Relaxed point defects in Ti3Sn2O10 (Cmm2)

Each is one defect in a periodic cell, named by the atoms that it adds and removes. Nearby atoms may have rearranged, and its site needn't be the most stable one. Unless it was free, the lattice is the bulk crystal's, which may come from another functional.

Ta in place of one Sn atom (O80Sn15TaTi24, charge +1), loosely relaxed in r2SCAN:
120
Lattice="6.5914 -6.5968 0 -6.5914 -6.5968 0 0 0 -15.2957" pbc="T T T"
Ti -6.589 -6.597 -15.278
O 0 -11.913 -13.876
Ti -0.001 -9.889 -13.889
O -3.295 -8.61 -13.868
O 3.295 -8.609 -13.867
O 0 -7.883 -13.866
Ti -3.292 -6.596 -13.886
Ti 3.295 -6.597 -13.887
O 0 -5.31 -13.865
O -3.295 -4.583 -13.868
O 3.295 -4.583 -13.868
Ti -0.001 -3.309 -13.888
O 0 -1.28 -13.876
O -1.318 -9.9 -12.434
O 1.319 -9.9 -12.434
O -4.618 -6.596 -12.432
O -1.978 -6.596 -12.436
Ti 0.001 -6.596 -12.366
O 1.976 -6.596 -12.436
O 4.618 -6.596 -12.432
Ti -3.296 -3.298 -12.363
O -1.319 -3.293 -12.435
O 1.319 -3.294 -12.434
Ti 3.295 -3.298 -12.364
Ti 0 -0.001 -12.356
Sn 0 -9.894 -10.864
Sn -3.294 -6.597 -10.864
Sn 3.294 -6.597 -10.865
Sn 0 -3.298 -10.865
O 0 -11.956 -10.845
O -3.293 -8.658 -10.848
O 3.293 -8.657 -10.847
O 0 -7.833 -10.849
O 0 -5.359 -10.85
O -3.293 -4.536 -10.847
O 3.293 -4.536 -10.847
O 0 -1.237 -10.849
Ti 0 -13.19 -9.316
O -1.339 -9.899 -9.309
O 1.339 -9.899 -9.309
O -4.64 -6.598 -9.313
O -1.956 -6.597 -9.307
Ti 0 -6.596 -9.323
O 1.956 -6.597 -9.308
O 4.641 -6.597 -9.314
Ti -3.296 -3.3 -9.309
O -1.339 -3.294 -9.309
O 1.339 -3.294 -9.309
Ti 3.296 -3.3 -9.311
O 0 -11.958 -7.775
Sn 0 -9.901 -7.758
O -3.293 -8.656 -7.776
O 3.293 -8.656 -7.776
O 0.001 -7.837 -7.778
Sn -3.308 -6.595 -7.759
Sn 3.309 -6.596 -7.76
O 0 -5.359 -7.779
O -3.293 -4.537 -7.779
O 3.294 -4.536 -7.779
Sn 0 -3.296 -7.757
O 0 -1.237 -7.768
Ti -3.294 -9.89 -6.256
Ti 3.298 -9.891 -6.254
Ti -0.005 -6.601 -6.287
Ti -0.002 -0.007 -6.27
O -1.314 -9.908 -6.178
O 1.313 -9.908 -6.178
O -4.631 -6.596 -6.183
O -1.976 -6.597 -6.188
O 1.981 -6.597 -6.187
O 4.631 -6.596 -6.182
O -1.314 -3.286 -6.178
O 1.314 -3.286 -6.178
O -3.301 -8.572 -4.802
O 3.301 -8.572 -4.802
O 0.001 -7.908 -4.799
O 0.001 -5.285 -4.798
O -3.302 -4.625 -4.799
O 3.302 -4.624 -4.798
O 0 -11.906 -4.713
Ti 0.003 -9.838 -4.738
Ti -3.281 -6.594 -4.745
Ti 3.271 -6.591 -4.75
Ti 0.003 -3.363 -4.737
O 0 -1.283 -4.72
Sn -3.295 -9.893 -3.199
O -1.26 -9.871 -3.241
O 1.263 -9.871 -3.241
O -4.589 -6.598 -3.232
O -2.042 -6.597 -3.239
Sn -0.001 -6.597 -3.189
O 2.042 -6.597 -3.24
O 4.59 -6.598 -3.23
Ta 6.588 -6.594 -3.215
Sn -3.294 -3.297 -3.199
O -1.261 -3.32 -3.242
O 1.263 -3.32 -3.242
O 0.001 -11.942 -1.635
Sn 0 -9.888 -1.61
O -3.304 -8.632 -1.566
O 3.304 -8.632 -1.567
O 0.001 -7.853 -1.559
Sn -3.297 -6.597 -1.602
Sn 3.296 -6.597 -1.602
O 0 -5.339 -1.561
O -3.304 -4.561 -1.567
O 3.304 -4.562 -1.568
Sn 0 -3.303 -1.612
O 0.001 -1.248 -1.632
O -1.312 -9.904 -0.019
O 1.312 -9.904 -0.019
O -4.624 -6.596 -0.023
O -1.983 -6.596 -0.007
Ti 0 -6.597 -0.004
O 1.983 -6.596 -0.007
O 4.624 -6.596 -0.022
Ti -3.296 -3.298 -0.004
O -1.312 -3.289 -0.019
O 1.311 -3.289 -0.019
Ti 3.295 -3.299 -0.004

Ta in place of one Sn atom (O80Sn15TaTi24, charge +1), loosely relaxed in HSE06:
120
Lattice="6.5914 -6.5968 0 -6.5914 -6.5968 0 0 0 -15.2957" pbc="T T T"
Ti 0.002 -0.002 -15.282
O 0 -11.924 -13.881
Ti -0.001 -9.888 -13.89
O -3.295 -8.619 -13.867
O 3.295 -8.619 -13.867
O 0 -7.874 -13.865
Ti -3.292 -6.596 -13.888
Ti 3.296 -6.597 -13.889
O 0 -5.319 -13.865
O -3.294 -4.574 -13.868
O 3.295 -4.574 -13.868
Ti -0.001 -3.31 -13.89
O 0 -1.27 -13.88
O -1.313 -9.9 -12.436
O 1.313 -9.899 -12.436
O -4.613 -6.596 -12.434
O -1.982 -6.597 -12.438
Ti 0.002 -6.597 -12.365
O 1.983 -6.596 -12.438
O 4.614 -6.596 -12.434
Ti -3.296 -3.298 -12.36
O -1.313 -3.294 -12.436
O 1.313 -3.294 -12.436
Ti 3.295 -3.298 -12.361
Ti 0.001 -0.002 -12.356
Sn 0 -9.895 -10.865
Sn -3.295 -6.597 -10.865
Sn 3.296 -6.598 -10.865
Sn 0 -3.296 -10.865
O 0 -11.962 -10.843
O -3.293 -8.663 -10.845
O 3.294 -8.663 -10.845
O 0 -7.829 -10.847
O 0 -5.364 -10.847
O -3.294 -4.532 -10.844
O 3.294 -4.532 -10.844
O 0 -1.23 -10.845
Ti 0 -13.188 -9.313
O -1.334 -9.898 -9.309
O 1.335 -9.898 -9.309
O -4.637 -6.597 -9.312
O -1.959 -6.597 -9.308
Ti 0 -6.595 -9.327
O 1.959 -6.597 -9.309
O 4.637 -6.597 -9.312
Ti -3.296 -3.301 -9.307
O -1.334 -3.295 -9.309
O 1.335 -3.295 -9.309
Ti 3.296 -3.301 -9.309
O 0 -11.966 -7.765
Sn 0 -9.903 -7.755
O -3.294 -8.66 -7.776
O 3.294 -8.66 -7.776
O 0 -7.833 -7.779
Sn -3.307 -6.595 -7.758
Sn 3.307 -6.595 -7.758
O 0 -5.363 -7.779
O -3.294 -4.532 -7.777
O 3.294 -4.532 -7.777
Sn 0 -3.294 -7.755
O 0 -1.23 -7.762
Ti -3.294 -9.888 -6.256
Ti 3.298 -9.888 -6.254
Ti -0.007 -6.602 -6.296
Ti -0.002 -0.009 -6.264
O -1.31 -9.905 -6.179
O 1.31 -9.905 -6.178
O -4.624 -6.596 -6.181
O -1.981 -6.596 -6.189
O 1.981 -6.596 -6.189
O 4.624 -6.596 -6.181
O -1.309 -3.29 -6.179
O 1.31 -3.29 -6.178
O -3.3 -8.575 -4.802
O 3.3 -8.575 -4.802
O 0 -7.902 -4.799
Ti 3.265 -6.589 -4.753
O 0 -5.291 -4.798
O -3.3 -4.619 -4.8
O 3.3 -4.619 -4.8
O 0 -11.913 -4.704
Ti 0.002 -9.829 -4.739
Ti -3.277 -6.591 -4.748
Ti 0.002 -3.373 -4.739
O 0 -1.278 -4.709
Sn -3.295 -9.894 -3.196
O -1.257 -9.873 -3.242
O 1.258 -9.873 -3.242
O -4.594 -6.597 -3.236
O -2.046 -6.597 -3.241
Sn -0.001 -6.597 -3.184
O 2.045 -6.597 -3.241
O 4.595 -6.598 -3.235
Ta 6.588 -6.596 -3.219
Sn -3.295 -3.297 -3.196
O -1.257 -3.318 -3.242
O 1.258 -3.318 -3.243
O 0.001 -11.947 -1.65
Sn 0 -9.89 -1.613
O -3.302 -8.632 -1.567
O 3.302 -8.632 -1.567
O 0 -7.853 -1.56
Sn -3.299 -6.597 -1.607
Sn 3.299 -6.597 -1.607
O 0 -5.341 -1.561
O -3.302 -4.56 -1.568
O 3.302 -4.56 -1.568
Sn 0 -3.303 -1.614
O 0.001 -1.246 -1.648
O -1.304 -9.904 -0.016
O 1.305 -9.904 -0.016
O -4.616 -6.596 -0.02
O -1.99 -6.596 -0.005
Ti 0.001 -6.598 -0.002
O 1.991 -6.596 -0.005
O 4.617 -6.596 -0.02
Ti -3.296 -3.299 -0.001
O -1.304 -3.29 -0.016
O 1.304 -3.29 -0.016
Ti 3.295 -3.299 -0.001

Ta in place of one Sn atom (O80Sn15TaTi24, atomic moments summing to 0.9 μB), loosely relaxed in HSE06:
120
Lattice="6.5914 -6.5968 0 -6.5914 -6.5968 0 0 0 -15.2957" pbc="T T T"
Ti 0.001 -0.001 -15.29
O 0 -11.907 -13.914
Ti -0.001 -9.937 -13.892
O -3.299 -8.619 -13.871
O 3.3 -8.619 -13.871
O 0 -7.868 -13.866
Ti -3.302 -6.595 -13.887
Ti 3.303 -6.595 -13.888
O 0 -5.325 -13.867
O -3.299 -4.575 -13.871
O 3.3 -4.574 -13.871
Ti -0.001 -3.259 -13.892
O 0 -1.286 -13.914
O -1.318 -9.883 -12.449
O 1.318 -9.883 -12.449
Ti 3.295 -9.893 -12.367
O -4.6 -6.597 -12.443
O -1.982 -6.597 -12.438
Ti 0.001 -6.597 -12.401
O 1.982 -6.597 -12.438
O 4.601 -6.597 -12.443
O -1.318 -3.311 -12.449
O 1.318 -3.311 -12.449
Ti 3.295 -3.297 -12.367
Ti 0.001 0 -12.304
O 0 -11.921 -10.946
Sn 0 -9.885 -10.871
Sn -3.289 -6.597 -10.864
Sn 3.289 -6.597 -10.863
Sn 0 -3.308 -10.872
O 0 -1.273 -10.946
O -3.292 -8.664 -10.847
O 3.293 -8.664 -10.847
O 0 -7.829 -10.847
O 0 -5.365 -10.846
O -3.292 -4.529 -10.846
O 3.292 -4.529 -10.846
O -1.334 -9.904 -9.308
O 1.334 -9.904 -9.308
O -4.607 -6.597 -9.313
O -1.949 -6.597 -9.307
Ti 0 -6.596 -9.345
O 1.949 -6.597 -9.307
O 4.608 -6.597 -9.313
Ti -3.296 -3.301 -9.31
O -1.333 -3.289 -9.308
O 1.334 -3.289 -9.308
Ti 3.296 -3.301 -9.311
Ti 0 0 -9.315
O -3.291 -8.662 -7.772
O 3.292 -8.662 -7.772
O 0 -7.832 -7.773
Sn -3.301 -6.596 -7.757
Sn 3.301 -6.596 -7.757
O 0 -5.362 -7.774
O -3.291 -4.531 -7.773
O 3.291 -4.531 -7.773
O 0 -11.926 -7.672
Sn 0 -9.891 -7.746
Sn 0 -3.303 -7.745
O 0 -1.268 -7.672
Ti -3.296 -9.89 -6.254
Ti 3.296 -9.89 -6.254
Ti -0.001 -6.597 -6.292
Ti -0.001 -0.001 -6.316
O -1.315 -9.889 -6.165
O 1.316 -9.889 -6.165
O -4.612 -6.596 -6.172
O -1.98 -6.596 -6.185
O 1.98 -6.596 -6.185
O 4.612 -6.596 -6.172
O -1.316 -3.305 -6.165
O 1.316 -3.305 -6.164
O -3.304 -8.575 -4.795
O 3.304 -8.575 -4.795
O 0 -7.9 -4.795
Ti -3.281 -6.593 -4.752
Ti 3.279 -6.592 -4.753
O 0 -5.293 -4.794
O -3.304 -4.619 -4.794
O 3.304 -4.619 -4.794
O 0 -11.891 -4.671
Ti 0 -9.835 -4.738
Ti 0 -3.359 -4.738
O 0 -1.302 -4.671
O -1.26 -9.862 -3.235
O 1.26 -9.862 -3.235
O -4.588 -6.597 -3.228
O -2.044 -6.597 -3.238
Sn 0 -6.597 -3.185
O 2.044 -6.597 -3.238
O 4.588 -6.597 -3.227
Sn -3.296 -3.298 -3.196
O -1.26 -3.331 -3.234
O 1.26 -3.331 -3.235
Sn 3.295 -3.297 -3.196
Ta 0 -0.001 -3.241
O 0 -11.949 -1.641
Sn 0 -9.894 -1.611
O -3.305 -8.633 -1.566
O 3.306 -8.633 -1.567
O 0 -7.854 -1.561
Sn -3.296 -6.597 -1.606
Sn 3.296 -6.597 -1.606
O 0 -5.34 -1.561
O -3.305 -4.56 -1.567
O 3.306 -4.56 -1.567
Sn 0 -3.299 -1.611
O 0 -1.245 -1.64
O -1.309 -9.894 -0.021
O 1.309 -9.894 -0.02
O -4.611 -6.597 -0.021
O -1.989 -6.597 -0.009
Ti 0.001 -6.597 -0.001
O 1.99 -6.597 -0.009
O 4.612 -6.597 -0.021
Ti -3.296 -3.298 -0.004
O -1.309 -3.299 -0.021
O 1.309 -3.299 -0.021
Ti 3.295 -3.298 -0.004
